Relaxed surfaces of Mn3C2 (R-3c)

Miller indices refer to the conventional cell with roughly a = 5.0 Å, c = 13.3 Å. A slab's termination, or an adsorbate's site, needn't be the most stable one. Unless it was free, the lattice is the bulk crystal's, which may come from another functional.

A (01-12) slab with H added as an adsorbate (8 C, 1 H and 12 Mn atoms, net moment 25.7 μB), relaxed in RPBE with the first 10 atoms held:
21
Lattice="5.0069 0 0 0 5.3098 0 0 0 20.2206" pbc="T T F"
Mn 1.627 0.814 6.006
Mn 0.877 3.469 6.006
C 4.933 1.694 6.169
C 2.578 4.349 6.169
Mn 4.068 0.119 6.937
Mn 3.442 2.774 6.937
C 2.515 1.193 7.728
C 4.995 3.848 7.728
Mn 0.767 2.026 8.223
Mn 1.736 4.681 8.223
Mn 3.252 1.22 9.486
Mn 4.238 3.874 9.506
C 0.013 2.043 9.972
C 2.509 4.73 10.007
Mn 1.59 3.139 10.749
Mn 0.946 0.486 10.834
C 2.446 1.591 11.527
C 0.073 4.139 11.481
Mn 4.153 2.415 11.675
Mn 3.454 5.155 11.728
H 4.73 0.991 12.409

A (01-12) slab with OH added as an adsorbate (8 C, 1 H, 12 Mn and 1 O atoms, net moment 26.4 μB), relaxed in RPBE with the first 10 atoms held:
22
Lattice="5.0069 0 0 0 5.3098 0 0 0 20.2206" pbc="T T F"
Mn 1.627 0.814 6.006
Mn 0.877 3.469 6.006
C 4.933 1.694 6.169
C 2.578 4.349 6.169
Mn 4.068 0.119 6.937
Mn 3.442 2.774 6.937
C 2.515 1.193 7.728
C 4.995 3.848 7.728
Mn 0.767 2.026 8.223
Mn 1.736 4.681 8.223
Mn 3.276 1.206 9.524
Mn 4.231 3.874 9.492
C 4.978 2.051 10.005
C 2.505 4.695 9.978
Mn 0.938 0.476 10.712
Mn 1.554 3.103 10.697
C 0.097 4.235 11.388
C 2.438 1.508 11.46
Mn 4.085 2.49 11.806
Mn 3.358 5.028 11.8
O 3.392 3.702 13.328
H 2.505 3.437 13.627

A (01-12) slab (8 C and 12 Mn atoms, net moment 26.4 μB), relaxed in RPBE with the first 10 atoms held:
20
Lattice="5.0069 0 0 0 5.3098 0 0 0 20.2206" pbc="T T F"
Mn 1.627 0.814 6.006
Mn 0.877 3.469 6.006
C 4.933 1.694 6.169
C 2.578 4.349 6.169
Mn 4.068 0.119 6.937
Mn 3.442 2.774 6.937
C 2.515 1.193 7.728
C 4.995 3.848 7.728
Mn 0.767 2.026 8.223
Mn 1.736 4.681 8.223
Mn 3.27 1.22 9.498
Mn 4.241 3.876 9.498
C 0.011 2.053 9.993
C 2.492 4.707 9.992
Mn 0.939 0.472 10.784
Mn 1.565 3.127 10.784
C 2.43 1.552 11.552
C 0.074 4.207 11.552
Mn 4.131 2.432 11.716
Mn 3.38 5.086 11.715

A (01-12) slab (12 C and 18 Mn atoms, net moment 38.4 μB), relaxed in RPBE:
30
Lattice="5.0069 0 0 0 5.3098 0 0 0 23.8578" pbc="T T F"
Mn 1.629 0.806 7.253
Mn 0.875 3.461 7.253
C 4.936 1.685 7.42
C 2.574 4.34 7.42
Mn 4.067 0.109 8.183
Mn 3.444 2.764 8.183
C 2.523 1.182 8.979
C 4.987 3.837 8.979
Mn 0.783 2.027 9.474
Mn 1.721 4.682 9.474
Mn 3.287 1.188 10.776
Mn 4.224 3.843 10.776
C 5.001 2.015 11.235
C 2.51 4.67 11.235
Mn 0.913 0.441 11.929
Mn 1.59 3.096 11.929
C 2.51 1.522 12.623
C 5.001 4.177 12.623
Mn 4.224 2.35 13.082
Mn 3.287 5.005 13.082
Mn 1.721 1.511 14.384
Mn 0.783 4.166 14.384
C 4.987 2.356 14.879
C 2.523 5.011 14.879
Mn 4.067 0.774 15.675
Mn 3.444 3.429 15.675
C 2.574 1.852 16.438
C 4.936 4.507 16.438
Mn 1.629 0.077 16.605
Mn 0.875 2.732 16.605

A (01-12) slab with H added as an adsorbate (24 C, 1 H and 36 Mn atoms, net moment 76.1 μB), relaxed in RPBE with the first 32 atoms held:
61
Lattice="5.0069 5.3098 0 -5.0069 5.3098 0 0 0 23.8578" pbc="T T F"
Mn 0.875 3.461 6.003
Mn -3.378 6.115 6.003
Mn 1.629 6.115 6.003
Mn 0.875 8.77 6.003
C -0.071 1.685 6.17
C -2.433 4.34 6.17
C 2.574 4.34 6.17
C -0.071 6.995 6.17
Mn -1.563 2.764 6.933
Mn -0.94 5.419 6.933
Mn 4.067 5.419 6.933
Mn -1.563 8.074 6.933
C -0.02 3.837 7.729
C -2.484 6.492 7.729
C 2.523 6.492 7.729
C -0.02 9.147 7.729
Mn 0.783 2.027 8.224
Mn -3.286 4.682 8.224
Mn 1.721 4.682 8.224
Mn 0.783 7.337 8.224
Mn -0.783 3.843 9.526
Mn -1.72 6.497 9.526
Mn 3.287 6.497 9.526
Mn -0.783 9.152 9.526
C -0.006 2.015 9.985
C -2.497 4.67 9.985
C 2.51 4.67 9.985
C -0.006 7.325 9.985
Mn 1.59 3.096 10.679
Mn -4.094 5.751 10.679
Mn 0.913 5.751 10.679
Mn 1.59 8.406 10.679
C -0.007 4.179 11.374
C -2.493 6.829 11.365
C 2.513 6.831 11.369
C -0.006 9.49 11.375
Mn -0.781 2.356 11.833
Mn -1.725 5.002 11.836
Mn 3.286 5.006 11.835
Mn -0.781 7.663 11.827
Mn 0.784 4.169 13.14
Mn -3.279 6.822 13.118
Mn 1.745 6.829 13.135
Mn 0.783 9.48 13.137
C -0.024 2.364 13.617
C -2.498 5.021 13.643
C 2.518 5.025 13.63
C -0.014 7.649 13.606
Mn -1.576 3.435 14.427
Mn -0.944 6.079 14.426
Mn -1.575 8.74 14.38
Mn 4.068 6.1 14.472
C -0.082 9.75 15.134
C -0.059 4.497 15.172
C -2.418 7.188 15.158
C 2.546 7.174 15.191
Mn 0.875 2.726 15.318
Mn 0.85 8.02 15.332
Mn -3.444 5.44 15.362
Mn 1.622 5.395 15.357
H 0.274 1.29 16.017

A (01-12) slab with S added as an adsorbate (24 C, 36 Mn and 1 S atoms, net moment 75.8 μB), relaxed in RPBE with the first 32 atoms held:
61
Lattice="5.0069 5.3098 0 -5.0069 5.3098 0 0 0 23.8578" pbc="T T F"
Mn 0.875 3.461 6.003
Mn -3.378 6.115 6.003
Mn 1.629 6.115 6.003
Mn 0.875 8.77 6.003
C -0.071 1.685 6.17
C -2.433 4.34 6.17
C 2.574 4.34 6.17
C -0.071 6.995 6.17
Mn -1.563 2.764 6.933
Mn -0.94 5.419 6.933
Mn 4.067 5.419 6.933
Mn -1.563 8.074 6.933
C -0.02 3.837 7.729
C -2.484 6.492 7.729
C 2.523 6.492 7.729
C -0.02 9.147 7.729
Mn 0.783 2.027 8.224
Mn -3.286 4.682 8.224
Mn 1.721 4.682 8.224
Mn 0.783 7.337 8.224
Mn -0.783 3.843 9.526
Mn -1.72 6.497 9.526
Mn 3.287 6.497 9.526
Mn -0.783 9.152 9.526
C -0.006 2.015 9.985
C -2.497 4.67 9.985
C 2.51 4.67 9.985
C -0.006 7.325 9.985
Mn 1.59 3.096 10.679
Mn -4.094 5.751 10.679
Mn 0.913 5.751 10.679
Mn 1.59 8.406 10.679
C -0.006 4.182 11.371
C -2.493 6.829 11.37
C 2.509 6.829 11.37
C -0.007 9.484 11.378
Mn -0.785 2.35 11.82
Mn -1.718 5.008 11.834
Mn 3.285 5.003 11.831
Mn -0.778 7.657 11.842
Mn 0.796 4.168 13.128
Mn -3.258 6.813 13.134
Mn 1.719 6.814 13.128
Mn 0.793 9.471 13.144
C -0.004 2.327 13.583
C -2.487 5.025 13.632
C 2.509 5.016 13.643
C -0.022 7.654 13.639
Mn -1.574 3.434 14.341
Mn 4.07 6.073 14.401
Mn -1.57 8.748 14.406
Mn -0.956 6.122 14.537
C -0.063 4.426 15.059
C -2.508 7.188 15.137
C 2.594 7.197 15.087
C -0.042 9.8 15.149
Mn 0.825 2.696 15.323
Mn -3.371 5.375 15.385
Mn 1.588 5.405 15.414
Mn 0.866 8.025 15.368
S 0.025 6.519 16.746

A (01-12) slab (24 C and 36 Mn atoms, net moment 76.7 μB), relaxed in RPBE with the first 32 atoms held:
60
Lattice="5.0069 5.3098 0 -5.0069 5.3098 0 0 0 23.8578" pbc="T T F"
Mn 0.875 3.461 6.003
Mn -3.378 6.115 6.003
Mn 1.629 6.115 6.003
Mn 0.875 8.77 6.003
C -0.071 1.685 6.17
C -2.433 4.34 6.17
C 2.574 4.34 6.17
C -0.071 6.995 6.17
Mn -1.563 2.764 6.933
Mn -0.94 5.419 6.933
Mn 4.067 5.419 6.933
Mn -1.563 8.074 6.933
C -0.02 3.837 7.729
C -2.484 6.492 7.729
C 2.523 6.492 7.729
C -0.02 9.147 7.729
Mn 0.783 2.027 8.224
Mn -3.286 4.682 8.224
Mn 1.721 4.682 8.224
Mn 0.783 7.337 8.224
Mn -0.783 3.843 9.526
Mn -1.72 6.497 9.526
Mn 3.287 6.497 9.526
Mn -0.783 9.152 9.526
C -0.006 2.015 9.985
C -2.497 4.67 9.985
C 2.51 4.67 9.985
C -0.006 7.325 9.985
Mn 1.59 3.096 10.679
Mn -4.094 5.751 10.679
Mn 0.913 5.751 10.679
Mn 1.59 8.406 10.679
C -0.007 4.178 11.373
C -2.497 6.833 11.373
C 2.51 6.833 11.373
C -0.007 9.488 11.373
Mn -0.782 2.351 11.832
Mn -1.721 5.006 11.831
Mn 3.286 5.006 11.831
Mn -0.782 7.661 11.832
Mn 0.781 4.168 13.133
Mn -3.284 6.823 13.133
Mn 1.724 6.824 13.134
Mn 0.781 9.478 13.133
C -0.018 2.357 13.627
C -2.484 5.011 13.626
C 2.523 5.011 13.627
C -0.018 7.667 13.627
Mn -1.563 3.43 14.421
Mn -0.939 6.084 14.421
Mn 4.067 6.085 14.421
Mn -1.564 8.74 14.421
C -0.071 4.508 15.186
C -2.432 7.162 15.184
C 2.575 7.164 15.183
C -0.072 9.818 15.185
Mn 0.875 2.732 15.35
Mn -3.378 5.387 15.351
Mn 1.629 5.388 15.352
Mn 0.875 8.043 15.351

A (01-12) slab with C added as an adsorbate (25 C and 36 Mn atoms, net moment 76.3 μB), relaxed in RPBE with the first 32 atoms held:
61
Lattice="5.0069 5.3098 0 -5.0069 5.3098 0 0 0 23.8578" pbc="T T F"
Mn 0.875 3.461 6.003
Mn -3.378 6.115 6.003
Mn 1.629 6.115 6.003
Mn 0.875 8.77 6.003
C -0.071 1.685 6.17
C -2.433 4.34 6.17
C 2.574 4.34 6.17
C -0.071 6.995 6.17
Mn -1.563 2.764 6.933
Mn -0.94 5.419 6.933
Mn 4.067 5.419 6.933
Mn -1.563 8.074 6.933
C -0.02 3.837 7.729
C -2.484 6.492 7.729
C 2.523 6.492 7.729
C -0.02 9.147 7.729
Mn 0.783 2.027 8.224
Mn -3.286 4.682 8.224
Mn 1.721 4.682 8.224
Mn 0.783 7.337 8.224
Mn -0.783 3.843 9.526
Mn -1.72 6.497 9.526
Mn 3.287 6.497 9.526
Mn -0.783 9.152 9.526
C -0.006 2.015 9.985
C -2.497 4.67 9.985
C 2.51 4.67 9.985
C -0.006 7.325 9.985
Mn 1.59 3.096 10.679
Mn -4.094 5.751 10.679
Mn 0.913 5.751 10.679
Mn 1.59 8.406 10.679
C -0.014 4.186 11.365
C -2.51 6.828 11.379
C 2.513 6.836 11.373
C 0.008 9.478 11.386
Mn -0.785 2.368 11.842
Mn -1.736 5.005 11.838
Mn 3.307 5.012 11.821
Mn -0.794 7.656 11.825
Mn 0.826 4.185 13.088
Mn -3.348 6.805 13.136
Mn 1.753 6.819 13.143
Mn 0.778 9.431 13.174
C -2.516 4.97 13.63
C 2.553 5.008 13.618
C -0.02 7.634 13.604
C -0.027 2.439 13.656
Mn 4.129 6.071 14.379
Mn -1.057 6.15 14.364
Mn -1.558 8.74 14.405
Mn -1.563 3.445 14.479
C -2.525 7.17 15.092
C 2.614 7.172 15.152
C -0.06 9.726 15.185
Mn 0.867 2.803 15.365
Mn -3.415 5.346 15.376
Mn 1.845 5.384 15.407
Mn 0.772 7.771 15.435
C -0.122 4.603 15.588
C 0.094 5.932 15.971

A (01-12) slab with C added as an adsorbate (25 C and 36 Mn atoms, net moment 75.7 μB), relaxed in RPBE with the first 32 atoms held:
61
Lattice="5.0069 5.3098 0 -5.0069 5.3098 0 0 0 23.8578" pbc="T T F"
Mn 0.875 3.461 6.003
Mn -3.378 6.115 6.003
Mn 1.629 6.115 6.003
Mn 0.875 8.77 6.003
C -0.071 1.685 6.17
C -2.433 4.34 6.17
C 2.574 4.34 6.17
C -0.071 6.995 6.17
Mn -1.563 2.764 6.933
Mn -0.94 5.419 6.933
Mn 4.067 5.419 6.933
Mn -1.563 8.074 6.933
C -0.02 3.837 7.729
C -2.484 6.492 7.729
C 2.523 6.492 7.729
C -0.02 9.147 7.729
Mn 0.783 2.027 8.224
Mn -3.286 4.682 8.224
Mn 1.721 4.682 8.224
Mn 0.783 7.337 8.224
Mn -0.783 3.843 9.526
Mn -1.72 6.497 9.526
Mn 3.287 6.497 9.526
Mn -0.783 9.152 9.526
C -0.006 2.015 9.985
C -2.497 4.67 9.985
C 2.51 4.67 9.985
C -0.006 7.325 9.985
Mn 1.59 3.096 10.679
Mn -4.094 5.751 10.679
Mn 0.913 5.751 10.679
Mn 1.59 8.406 10.679
C -0.005 4.179 11.372
C -2.496 6.83 11.37
C 2.512 6.829 11.364
C -0.006 9.487 11.375
Mn -0.787 2.354 11.826
Mn -1.72 4.998 11.831
Mn 3.286 5.006 11.846
Mn -0.783 7.66 11.838
Mn 0.805 4.163 13.131
Mn -3.289 6.822 13.128
Mn 1.711 6.819 13.11
Mn 0.785 9.476 13.14
C -0.019 2.35 13.615
C -2.484 5.001 13.623
C -0.001 7.673 13.645
C 2.526 5.06 13.671
Mn -1.522 3.43 14.399
Mn -0.95 6.097 14.38
Mn 4.104 6.076 14.444
Mn -1.559 8.751 14.423
C -0.069 4.511 15.121
C -2.431 7.165 15.172
C -0.044 9.813 15.166
Mn 1.567 5.403 15.343
Mn 0.875 2.729 15.365
Mn -3.353 5.392 15.352
Mn 0.889 8.066 15.39
C 2.813 7.28 15.525
C 1.929 6.852 16.501

A (01-12) slab with O added as an adsorbate (24 C, 36 Mn and 1 O atoms, net moment 76.2 μB), relaxed in RPBE with the first 32 atoms held:
61
Lattice="5.0069 5.3098 0 -5.0069 5.3098 0 0 0 23.8578" pbc="T T F"
Mn 0.875 3.461 6.003
Mn -3.378 6.115 6.003
Mn 1.629 6.115 6.003
Mn 0.875 8.77 6.003
C -0.071 1.685 6.17
C -2.433 4.34 6.17
C 2.574 4.34 6.17
C -0.071 6.995 6.17
Mn -1.563 2.764 6.933
Mn -0.94 5.419 6.933
Mn 4.067 5.419 6.933
Mn -1.563 8.074 6.933
C -0.02 3.837 7.729
C -2.484 6.492 7.729
C 2.523 6.492 7.729
C -0.02 9.147 7.729
Mn 0.783 2.027 8.224
Mn -3.286 4.682 8.224
Mn 1.721 4.682 8.224
Mn 0.783 7.337 8.224
Mn -0.783 3.843 9.526
Mn -1.72 6.497 9.526
Mn 3.287 6.497 9.526
Mn -0.783 9.152 9.526
C -0.006 2.015 9.985
C -2.497 4.67 9.985
C 2.51 4.67 9.985
C -0.006 7.325 9.985
Mn 1.59 3.096 10.679
Mn -4.094 5.751 10.679
Mn 0.913 5.751 10.679
Mn 1.59 8.406 10.679
C -0.011 4.175 11.366
C -2.495 6.836 11.377
C 2.51 6.836 11.374
C -0.005 9.483 11.371
Mn -0.787 2.356 11.832
Mn -1.723 5.009 11.834
Mn 3.29 5.005 11.817
Mn -0.776 7.657 11.838
Mn 0.748 4.166 13.13
Mn -3.295 6.82 13.138
Mn 1.707 6.814 13.131
Mn 0.793 9.462 13.132
C -0.012 2.375 13.625
C -2.478 5.017 13.629
C 2.507 4.967 13.577
C 0.006 7.668 13.658
Mn 4.082 6.084 14.324
Mn -0.926 6.089 14.401
Mn -1.559 8.723 14.406
Mn -1.555 3.45 14.527
C 2.582 7.049 15.054
C -2.46 7.134 15.145
C -0.111 9.868 15.08
C -0.012 4.534 15.175
Mn 1.684 5.337 15.322
Mn 0.876 2.727 15.368
Mn -3.359 5.355 15.37
Mn 0.975 8.111 15.433
O -2.734 3.95 16.328

A (01-12) slab with C added as an adsorbate (9 C and 12 Mn atoms, net moment 25.8 μB), relaxed in RPBE with the first 10 atoms held:
21
Lattice="5.0069 0 0 0 5.3098 0 0 0 20.2206" pbc="T T F"
Mn 1.627 0.814 6.006
Mn 0.877 3.469 6.006
C 4.933 1.694 6.169
C 2.578 4.349 6.169
Mn 4.068 0.119 6.937
Mn 3.442 2.774 6.937
C 2.515 1.193 7.728
C 4.995 3.848 7.728
Mn 0.767 2.026 8.223
Mn 1.736 4.681 8.223
Mn 3.275 1.229 9.467
Mn 4.216 3.862 9.516
C 5 2.02 9.957
C 2.516 4.786 10.035
Mn 1.626 3.146 10.738
Mn 0.924 0.436 10.766
C 0.036 4.185 11.437
Mn 4.44 2.35 11.775
Mn 3.424 5.139 11.756
C 2.548 1.733 12.139
C 1.199 1.787 12.324

A (01-12) slab (12 C and 18 Mn atoms, net moment 44.1 μB), relaxed in r2SCAN:
30
Lattice="4.9867 0 0 0 5.2841 0 0 0 23.8228" pbc="T T F"
Mn 3.358 1.146 7.204
Mn 4.122 3.788 7.204
C 0.078 2.01 7.423
C 2.415 4.652 7.423
Mn 0.917 0.432 8.197
Mn 1.577 3.074 8.197
C 2.471 1.488 8.974
C 0.023 4.13 8.974
Mn 4.186 2.341 9.472
Mn 3.294 4.983 9.472
Mn 1.704 1.474 10.758
Mn 0.79 4.116 10.758
C 0.004 2.298 11.222
C 2.489 4.941 11.222
Mn 4.08 0.723 11.911
Mn 3.4 3.365 11.911
C 2.489 1.789 12.601
C 0.004 4.431 12.601
Mn 0.79 2.613 13.065
Mn 1.704 5.255 13.065
Mn 3.294 1.746 14.35
Mn 4.186 4.388 14.35
C 0.023 2.6 14.849
C 2.471 5.242 14.849
Mn 0.917 1.013 15.625
Mn 1.577 3.655 15.625
C 2.415 2.077 16.399
C 0.078 4.719 16.399
Mn 3.358 0.299 16.619
Mn 4.122 2.941 16.619

A (11-23) slab (20 C and 30 Mn atoms, net moment 73.3 μB), relaxed in r2SCAN with the first 20 atoms held:
50
Lattice="5.2841 0 0 2.353 8.3106 0 0 0 24.3886" pbc="T T F"
C 4.651 0.179 10.568
C 6.496 5.641 10.73
Mn 4.681 6.155 11.486
Mn 3.076 0.696 11.588
Mn 3.823 3.335 11.588
C 2.009 2.424 11.655
C 3.854 7.886 11.816
Mn 0.434 1.303 11.882
Mn 2.039 6.974 11.882
Mn 1.181 4.154 11.985
C 4.651 4.668 12.741
C 4.143 1.819 12.903
Mn 2.328 2.333 13.659
Mn 3.076 5.184 13.761
C 2.009 6.912 13.828
Mn 3.823 7.824 13.761
C 1.501 4.064 13.989
Mn 4.97 3.152 14.055
Mn 5.718 5.791 14.055
Mn 4.112 0.332 14.158
C 4.309 1.838 7.134
Mn 5.269 0.091 7.198
Mn 1.696 5.647 7.21
Mn 0.801 2.698 7.295
C 5.98 7.328 7.27
Mn 2.828 0.727 7.645
Mn 4.327 6.341 7.584
Mn 3.545 3.491 7.69
C 1.736 4.041 8.315
C 1.166 1.149 8.498
Mn 4.674 1.658 9.34
Mn 5.43 4.525 9.383
Mn 6.17 7.17 9.409
C 4.351 6.242 9.516
Mn 2.013 2.501 9.719
C 3.835 3.398 9.664
Mn 2.78 5.127 9.689
Mn 3.527 7.979 9.797
C 2.369 0.828 14.996
C 4.016 6.284 15.115
Mn 0.707 1.263 15.833
Mn 2.24 6.821 15.789
Mn 1.468 4.041 15.934
C 5.196 2.98 16.04
Mn 3.525 2.003 16.203
Mn 5.113 7.51 16.212
C 4.501 0.211 16.318
Mn 4.206 4.659 16.312
C 6.057 5.727 16.342
C 2.78 3.5 17.008

A (20-25) slab (28 C and 42 Mn atoms, net moment 102.5 μB), relaxed in r2SCAN with the first 25 atoms held:
70
Lattice="4.9867 0 0 -2.4934 11.4166 0 0 0 26.0843" pbc="T T F"
Mn 0.792 8.784 11.139
C 0 1.592 11.33
Mn 1.584 6.114 11.366
C 0 10.637 11.402
Mn 0.792 3.444 11.593
Mn 1.701 0.903 11.978
C 2.493 2.755 12.24
C 0 5.127 12.168
Mn -1.584 9.649 12.204
Mn -0.792 6.979 12.431
Mn 3.285 4.438 12.816
Mn 4.077 1.767 13.042
C 0 8.661 13.006
C 2.493 6.29 13.078
Mn 0.792 10.514 13.269
Mn 1.701 7.972 13.654
C 2.493 0.78 13.844
Mn 0.91 5.302 13.88
C 2.493 9.825 13.916
Mn 1.701 2.632 14.107
Mn 0.792 0.091 14.492
C 2.493 4.314 14.682
Mn -0.91 8.837 14.718
C 0 1.943 14.754
Mn 3.285 6.167 14.945
Mn -1.569 11.31 7.245
Mn -0.864 8.734 7.566
Mn 3.336 6.122 7.822
C 0.079 10.453 7.799
C 2.373 7.909 7.941
C 0.098 5.304 8.049
Mn 4.085 3.506 8.081
Mn 3.274 0.768 8.401
Mn 1.704 9.621 8.547
C 2.462 2.539 8.623
Mn 0.918 6.869 8.818
C -0.006 0.07 8.917
Mn 1.599 4.291 8.991
Mn 0.832 1.747 9.417
C 2.469 5.938 9.638
Mn -0.911 10.482 9.707
C 0.01 3.507 9.804
Mn -1.702 7.802 9.934
Mn -0.793 5.255 10.285
Mn 3.394 2.574 10.529
C 0.003 7.118 10.548
C 2.494 9.494 10.478
Mn 1.704 11.328 10.765
Mn 4.189 3.614 15.3
C 2.507 7.834 15.534
Mn 3.386 0.959 15.562
C 0.002 5.443 15.597
Mn 1.714 9.694 15.8
Mn 0.803 7.139 16.129
C 0.011 0.032 16.285
Mn 1.55 4.421 16.424
C -0.008 9.005 16.443
Mn 0.829 1.808 16.658
Mn -0.884 10.661 17.082
C 0.035 3.456 17.227
Mn -1.545 8.067 17.257
C 2.461 1.017 17.461
Mn -0.739 5.319 17.464
Mn 3.279 2.809 17.669
Mn 4.075 0.005 18.002
C 2.606 9.628 18.019
C 2.617 4.561 18.055
C -0.064 6.998 18.148
Mn 0.872 8.79 18.247
Mn 1.752 6.212 18.436

A (10-14) slab (16 C and 24 Mn atoms, net moment 58.6 μB), relaxed in r2SCAN with the first 16 atoms held:
40
Lattice="4.9867 0 0 0 7.2656 0 0 0 23.9783" pbc="T T F"
Mn 1.701 3.324 10.61
Mn 3.285 6.957 10.61
C 2.493 1.461 10.782
C 2.493 5.094 10.782
C 0 2.803 11.399
C 0 6.435 11.399
Mn 0.792 0.94 11.571
Mn 4.195 4.572 11.571
Mn 3.403 2.027 12.407
Mn 1.584 5.659 12.407
Mn 0.792 3.114 13.244
Mn 4.195 6.746 13.244
C 0 1.251 13.416
C 0 4.883 13.416
C 2.493 2.592 14.033
C 2.493 6.225 14.033
Mn 3.402 2.413 7.179
Mn 1.585 6.045 7.179
C 0.061 1.708 7.941
C 4.926 5.341 7.941
Mn 0.785 3.563 8.093
Mn 4.202 7.195 8.093
C 2.495 3.021 8.789
C 2.491 6.654 8.789
Mn 1.693 1.158 8.874
Mn 3.294 4.791 8.874
Mn 4.083 2.227 9.779
Mn 0.903 5.86 9.779
Mn 1.704 0.728 14.158
Mn 3.282 4.36 14.158
Mn 4.015 1.787 15.092
Mn 0.972 5.42 15.092
Mn 1.743 2.869 15.902
Mn 3.244 6.501 15.902
C 2.481 1.014 16.077
C 2.506 4.647 16.077
Mn 0.704 0.511 16.608
C 0.071 2.382 16.606
Mn 4.283 4.144 16.608
C 4.916 6.015 16.606

A (11-23) slab (40 C and 60 Mn atoms, net moment 145.7 μB), relaxed in r2SCAN:
100
Lattice="8.6372 0 0 -2.8791 10.1686 0 0 0 25.3064" pbc="T T F"
C 4.596 9.02 7.401
C 1.494 1.456 8.01
Mn 0.027 0.074 8.144
Mn 4.284 5.059 8.055
C -0.005 6.537 8.123
C 2.896 6.536 8.07
Mn -1.372 5.105 8.176
Mn 1.438 5.147 8.213
C 5.766 6.318 8.241
Mn -0.08 10.128 8.192
Mn 3.205 10.053 8.171
C 7.245 1.421 8.305
Mn 5.845 2.721 8.529
Mn 4.381 7.608 8.466
Mn -1.462 7.669 8.547
Mn 0.057 2.588 8.568
Mn 2.879 2.596 8.626
Mn 1.446 7.674 8.599
C 1.524 9.602 9.128
C 2.904 4.417 9.312
C 0.018 4.298 9.416
C -1.476 9.399 9.402
Mn 4.417 1.074 10.248
Mn 1.418 1.046 10.258
Mn 0.005 6.121 10.285
Mn 2.957 6.179 10.296
Mn 5.705 6.192 10.338
Mn 7.145 1.126 10.362
C 4.326 7.692 10.417
C 5.763 2.612 10.451
C 2.883 2.28 10.598
Mn 1.515 3.82 10.64
Mn 4.249 3.794 10.623
C 1.438 7.423 10.576
Mn 0.078 8.922 10.615
Mn 2.824 8.889 10.585
Mn 7.22 3.871 10.728
Mn 5.759 8.955 10.714
C 0.006 0.658 11.509
C -1.436 5.748 11.493
C 5.759 0.375 11.623
C 4.327 5.461 11.64
Mn 5.75 2.259 12.418
Mn 4.31 7.339 12.416
Mn 0.069 2.318 12.506
Mn 2.808 2.315 12.515
Mn -1.366 7.412 12.494
Mn 1.379 7.414 12.51
C 1.436 3.814 12.569
C 0.001 8.909 12.563
C 7.201 3.523 12.737
C 5.757 8.596 12.743
Mn -0.069 5.019 12.8
Mn 5.829 5.022 12.792
Mn -1.513 10.094 12.813
Mn 4.379 10.091 12.797
Mn 2.887 5.078 12.888
Mn 1.448 10.166 12.89
C 4.31 1.876 13.666
C 2.878 6.962 13.683
C 1.436 1.589 13.813
C -0.006 6.679 13.797
Mn 1.417 3.465 14.578
Mn -0.001 8.55 14.592
Mn 4.388 3.543 14.684
Mn 7.122 3.517 14.667
C 5.754 5.056 14.709
Mn 2.934 8.616 14.722
Mn 5.68 8.583 14.691
C 4.32 10.082 14.73
C 2.874 4.725 14.855
Mn 1.493 6.21 14.944
C 1.432 9.813 14.889
Mn 2.932 1.145 14.968
Mn -0.005 1.215 15.021
Mn 5.681 1.158 15.01
Mn -1.418 6.291 15.048
Mn 4.22 6.263 15.058
C -0.018 3.039 15.89
C -1.403 8.106 15.905
C 5.733 2.92 15.994
C 4.234 7.903 16.178
Mn -0.057 4.749 16.738
Mn 5.758 4.741 16.68
Mn 4.312 9.831 16.708
Mn 2.793 4.616 16.777
Mn -1.417 9.836 16.76
Mn 1.377 9.897 16.84
C 1.393 5.916 17.002
C 2.871 1.018 17.065
Mn 1.372 2.232 17.13
Mn 7.199 2.19 17.093
Mn 5.838 7.377 17.114
Mn 2.553 7.452 17.135
C 0.005 0.8 17.183
C 5.741 0.8 17.236
Mn -0.027 7.263 17.162
Mn 4.353 2.278 17.251
C -1.494 5.88 17.296
C 1.162 8.486 17.905
